Relaxed point defects in BPd9 (R-3)

Each is one defect in a periodic cell, named by the atoms that it adds and removes. Nearby atoms may have rearranged, and its site needn't be the most stable one. Unless it was free, the lattice is the bulk crystal's, which may come from another functional.

One interstitial H atom (BHPd9), relaxed in r2SCAN with the lattice free:
11
Lattice="2.4727 4.2619 0.0109 0.0056 -8.527 -0.0087 -0.0316 19.8892 -6.9232" pbc="T T T"
B 2.435 15.652 -6.868
Pd 1.634 11.4 -5.691
Pd 1.575 14.197 -5.693
Pd 1.58 17.114 -5.697
Pd 2.4 7.084 -3.436
Pd 0.014 8.551 -3.441
Pd 2.399 10.018 -3.431
H 0.794 4.285 -2.948
Pd 0.797 -1.426 -1.151
Pd 0.794 1.482 -1.155
Pd 0.736 4.29 -1.093
